Relaxed crystal structures

ThTc3B2 (P6/mmm), relaxed in r2SCAN:
{"group": "P6/mmm", "cell": {"a": 5.514, "c": 3.217}, "sites": [["Th", "1a", 0, 0, 0], ["Tc", "3g", 0.5, 0, 0.5], ["B", "2c", "1/3", "2/3", 0]]}

PaTc3B2 (P6/mmm), relaxed in r2SCAN:
{"group": "P6/mmm", "cell": {"a": 5.449, "c": 3.165}, "sites": [["Pa", "1a", 0, 0, 0], ["Tc", "3g", 0.5, 0, 0.5], ["B", "2c", "1/3", "2/3", 0]]}

LiCo3B2 (P6/mmm), relaxed in r2SCAN:
{"group": "P6/mmm", "cell": {"a": 5.132, "c": 2.628}, "sites": [["Li", "1a", 0, 0, 0], ["Co", "3g", 0.5, 0, 0.5], ["B", "2c", "1/3", "2/3", 0]]}

CaNi3B2 (P6/mmm), relaxed in PBEsol:
{"group": "P6/mmm", "cell": {"a": 4.972, "c": 3.017}, "sites": [["Ca", "1a", 0, 0, 0], ["Ni", "3g", 0.5, 0, 0.5], ["B", "2c", "1/3", "2/3", 0]]}

Co3ZnB2 (P6/mmm), relaxed in r2SCAN:
{"group": "P6/mmm", "cell": {"a": 5.052, "c": 2.634}, "sites": [["Zn", "1a", 0, 0, 0], ["Co", "3g", 0.5, 0, 0.5], ["B", "2c", "1/3", "2/3", 0]]}
